Relaxed structures: R-3m NaInSe2(10-14) on F-43m GaAs(100)

2 cells of NaInSe2(10-14) on 4 of GaAs(100), with [20-2-1] along [01-1]; the film is strained by +0.4% and −3.6% in the plane and +1.1% along its normal. The learned potential PET-MAD placed the film on the substrate, for up to three pairs of terminations. DFT then relaxed up to 6 Å on each side of the interface, with the rest of the substrate held and the rest of the film rigid, and the same atoms of each slab alone.

The interface (32 As, 32 Ga, 16 In, 16 Na and 32 Se atoms), relaxed in r2SCAN+rVV10:
128
Lattice="0 7.9899 0 -7.9899 0 0 0 0 57.6" pbc="T T F"
Ga 0.001 -0.001 7.111
Ga -3.994 3.994 7.111
As -3.998 1.708 7.206
As -0.006 2.286 7.206
As -0.003 5.703 7.206
As -4.001 6.281 7.206
Ga -5.996 1.995 8.713
Ga -2.002 1.996 8.712
Ga -5.997 5.991 8.712
Ga -2.001 5.99 8.713
As -5.991 3.991 10.16
As -2 3.992 10.161
As -5.995 7.987 10.161
As -1.996 7.986 10.16
Ga -3.995 0 11.568
Ga 0 0 11.568
Ga -3.995 3.995 11.568
Ga 0 3.995 11.568
As -3.995 1.998 12.981
As 0 1.998 12.981
As -3.995 5.992 12.981
As 0 5.992 12.981
Ga -5.992 1.998 14.393
Ga -1.998 1.998 14.393
Ga -5.992 5.992 14.393
Ga -1.998 5.992 14.393
As -5.992 0 15.806
As -1.998 0 15.806
As -5.992 3.995 15.806
As -1.998 3.995 15.806
Ga -3.995 0 17.218
Ga 0 0 17.218
Ga -3.995 3.995 17.218
Ga 0 3.995 17.218
As -3.995 1.998 18.631
As 0 1.998 18.631
As -3.995 5.992 18.631
As 0 5.992 18.631
Ga -5.992 1.998 20.043
Ga -1.998 1.998 20.043
Ga -5.992 5.992 20.043
Ga -1.998 5.992 20.043
As -5.992 0 21.455
As -1.998 0 21.455
As -5.992 3.995 21.455
As -1.998 3.995 21.455
Ga -3.995 0.01 22.852
Ga 0 0.015 22.894
Ga -3.995 3.991 22.871
Ga 0 3.993 22.872
As -3.997 1.989 24.268
As -0.002 2.024 24.311
As -3.997 6.009 24.257
As -0.002 5.981 24.297
Ga -5.968 1.944 25.717
Ga -2.026 1.945 25.717
Ga -5.968 6.057 25.71
Ga -2.026 6.057 25.71
As -5.706 3.99 27.13
As -2.291 3.99 27.13
As -6.263 0.015 27.192
As -1.732 0.015 27.193
Ga -0.004 4.328 27.639
Ga -3.998 7.675 27.84
Se -0.004 5.852 29.694
Se -3.999 6.154 29.912
In -5.889 4.106 30.003
In -2.109 4.106 30.002
Na -6.181 0.107 30.136
Na -1.817 0.107 30.137
Se -3.999 2.163 30.147
Se -0.004 2.279 30.093
Se -5.957 4.209 32.771
Se -2.041 4.209 32.771
In -3.999 2.272 32.911
In -0.005 2.361 32.876
Na -0.004 6.252 32.901
Na -4 6.352 32.908
Se -6.033 0.424 33.028
Se -1.966 0.424 33.028
Se -3.999 2.358 35.685
Se -0.004 2.358 35.685
In -5.997 0.473 35.797
In -2.002 0.473 35.797
Na -5.997 4.468 35.797
Na -2.002 4.468 35.797
Se -3.999 6.578 35.91
Se -0.004 6.578 35.91
Se -5.997 0.516 38.585
Se -2.002 0.516 38.585
Na -3.999 2.626 38.697
Na -0.004 2.626 38.697
In -3.999 6.621 38.697
In -0.004 6.621 38.697
Se -5.996 4.736 38.81
Se -2.001 4.736 38.81
Se -3.999 6.663 41.485
Se -0.004 6.663 41.485
Na -5.997 0.784 41.597
Na -2.002 0.784 41.597
In -5.997 4.779 41.597
In -2.002 4.779 41.597
Se -3.999 2.894 41.71
Se -0.004 2.894 41.71
Se -5.997 4.821 44.385
Se -2.002 4.821 44.385
In -3.999 2.937 44.497
In -0.004 2.937 44.497
Na -3.999 6.932 44.497
Na -0.004 6.932 44.497
Se -5.996 1.052 44.609
Se -2.001 1.052 44.609
Se -3.998 2.952 47.286
Se -0.003 2.952 47.286
In -5.995 1.091 47.406
In -2.001 1.091 47.406
Se -3.998 7.164 47.363
Se -0.003 7.164 47.363
Na -5.996 5.049 47.477
Na -2.001 5.049 47.477
In -3.994 7.042 50.021
In 0.001 7.042 50.021
Se -5.997 0.985 50.172
Se -2.002 0.985 50.172
Na -3.995 3.169 50.316
Na 0 3.169 50.316
Se -5.99 5.33 50.552
Se -1.995 5.33 50.552

The strained slab of R-3m NaInSe2(10-14) alone (16 In, 16 Na and 32 Se atoms), relaxed in r2SCAN+rVV10:
64
Lattice="0 7.9899 0 -7.9899 0 0 0 0 34.56" pbc="T T F"
Se -4 6.034 6.872
Se -0.005 6.033 6.871
Na -5.997 0.211 7.085
Na -2.002 0.211 7.085
Se -3.999 2.4 7.238
Se -0.004 2.4 7.238
In -5.997 4.325 7.399
In -2.002 4.325 7.399
Na -4 6.342 9.93
Na -0.004 6.341 9.925
In -3.999 2.306 10.018
In -0.005 2.306 10.018
Se -5.997 0.44 10.121
Se -2.002 0.44 10.121
Se -5.997 4.23 10.057
Se -2.002 4.23 10.057
Se -4 2.346 12.819
Se -0.005 2.346 12.819
In -5.997 0.461 12.931
In -2.002 0.461 12.931
Na -5.997 4.457 12.931
Na -2.002 4.457 12.931
Se -4 6.566 13.044
Se -0.005 6.566 13.044
Se -5.997 0.504 15.719
Se -2.002 0.504 15.719
Na -4 2.615 15.831
Na -0.005 2.615 15.831
In -4 6.609 15.831
In -0.005 6.609 15.831
Se -5.997 4.724 15.944
Se -2.002 4.724 15.944
Se -4 6.652 18.619
Se -0.005 6.652 18.619
Na -5.997 0.773 18.731
Na -2.002 0.773 18.731
In -5.997 4.767 18.731
In -2.002 4.767 18.731
Se -4 2.882 18.843
Se -0.005 2.882 18.843
Se -5.997 4.81 21.519
Se -2.002 4.81 21.519
In -4 2.925 21.631
In -0.005 2.925 21.631
Na -4 6.92 21.631
Na -0.005 6.92 21.631
Se -5.997 1.04 21.743
Se -2.002 1.04 21.743
Se -3.999 2.94 24.42
Se -0.004 2.94 24.42
In -5.996 1.079 24.54
In -2.001 1.079 24.54
Se -3.999 7.152 24.497
Se -0.004 7.152 24.497
Na -5.997 5.037 24.611
Na -2.002 5.037 24.611
In -3.995 7.03 27.155
In 0 7.03 27.155
Se -5.998 0.973 27.306
Se -2.003 0.973 27.306
Na -3.995 3.157 27.45
Na -0.001 3.157 27.45
Se -5.991 5.319 27.686
Se -1.996 5.319 27.686

The interface (32 As, 32 Ga, 16 In, 16 Na and 32 Se atoms), relaxed in r2SCAN+rVV10:
128
Lattice="0 7.9899 0 -7.9899 0 0 0 0 60.48" pbc="T T F"
As -3.993 1.977 7.353
As -7.988 5.972 7.353
Ga -5.493 1.994 9.138
Ga -2.501 1.994 9.145
Ga -6.496 5.989 9.145
Ga -1.498 5.989 9.138
As -5.992 3.991 10.466
As -1.999 3.994 10.464
As -5.993 7.989 10.464
As -1.997 7.986 10.466
Ga 0 0.022 11.898
Ga -3.995 4.017 11.898
Ga -0.001 3.974 11.897
Ga -3.996 7.969 11.897
As -3.995 1.998 13.312
As 0 1.998 13.312
As -3.995 5.992 13.312
As 0 5.992 13.312
Ga -5.992 1.998 14.725
Ga -1.998 1.998 14.725
Ga -5.992 5.992 14.725
Ga -1.998 5.992 14.725
As -5.992 0 16.137
As -1.998 0 16.137
As -5.992 3.995 16.137
As -1.998 3.995 16.137
Ga -3.995 0 17.55
Ga 0 0 17.55
Ga -3.995 3.995 17.55
Ga 0 3.995 17.55
As -3.995 1.998 18.962
As 0 1.998 18.962
As -3.995 5.992 18.962
As 0 5.992 18.962
Ga -5.992 1.998 20.375
Ga -1.998 1.998 20.375
Ga -5.992 5.992 20.375
Ga -1.998 5.992 20.375
As -5.992 0 21.787
As -1.998 0 21.787
As -5.992 3.995 21.787
As -1.998 3.995 21.787
Ga -3.995 0 23.199
Ga 0 0 23.199
Ga -3.995 3.995 23.199
Ga 0 3.995 23.199
As -7.975 1.974 24.59
As -4.001 1.977 24.613
As -7.972 6.006 24.622
As -4.012 6.023 24.643
Ga -5.997 1.997 26.032
Ga -1.981 1.953 25.988
Ga -1.98 6.026 26.031
Ga -6.012 5.955 26.106
As -1.868 3.957 27.323
As -6.196 3.925 27.497
As -6.051 0.038 27.566
As -1.828 0.041 27.558
Ga -3.998 4.293 28.312
Ga -3.937 7.524 28.612
Ga -0.147 4.777 29.088
Ga -7.861 0.386 29.276
As -0.766 2.523 30.164
As -3.699 5.744 30.164
Se -7.384 7.402 31.675
In -5.526 5.367 32.097
Se -7.516 3.234 32.193
Na -1.653 5.344 32.316
Na -1.706 1.271 32.659
Se -3.871 3.232 32.745
In -5.724 1.261 32.808
Se -3.794 7.395 32.937
Se -5.981 5.298 35.178
Se -6.02 1.301 35.443
In -4.068 3.345 35.468
Na -0.069 3.331 35.495
Se -2.155 5.3 35.611
In -4.079 7.264 35.561
Na -0.065 7.266 35.569
Se -2.167 1.327 35.667
Se -4.096 3.304 38.283
Se -4.096 7.299 38.283
Na -6.207 1.307 38.395
In -2.212 1.307 38.395
Na -6.207 5.301 38.395
In -2.212 5.301 38.395
Se -0.327 3.304 38.508
Se -0.327 7.299 38.508
Se -2.254 1.306 41.183
Se -2.254 5.301 41.183
Na -4.365 3.304 41.295
In -0.37 3.304 41.295
Na -4.365 7.299 41.295
In -0.37 7.299 41.295
Se -6.474 1.306 41.408
Se -6.474 5.301 41.408
Se -0.412 3.304 44.083
Se -0.412 7.299 44.083
In -6.517 1.307 44.195
Na -2.523 1.307 44.195
In -6.517 5.301 44.195
Na -2.523 5.301 44.195
Se -4.632 3.304 44.308
Se -4.632 7.299 44.308
Se -6.56 1.306 46.983
Se -6.56 5.301 46.983
In -4.675 3.304 47.095
Na -0.681 3.304 47.095
In -4.675 7.299 47.095
Na -0.681 7.299 47.095
Se -2.79 1.306 47.207
Se -2.79 5.301 47.207
Se -4.691 3.303 49.884
Se -4.691 7.298 49.884
In -2.83 1.306 50.004
Se -0.913 3.303 49.961
In -2.83 5.3 50.004
Se -0.913 7.298 49.961
Na -6.788 1.306 50.075
Na -6.788 5.301 50.075
In -0.791 3.299 52.619
In -0.791 7.294 52.619
Se -2.724 1.308 52.77
Se -2.724 5.302 52.77
Na -4.908 3.3 52.914
Na -4.908 7.295 52.914
Se -7.069 1.3 53.15
Se -7.069 5.295 53.15
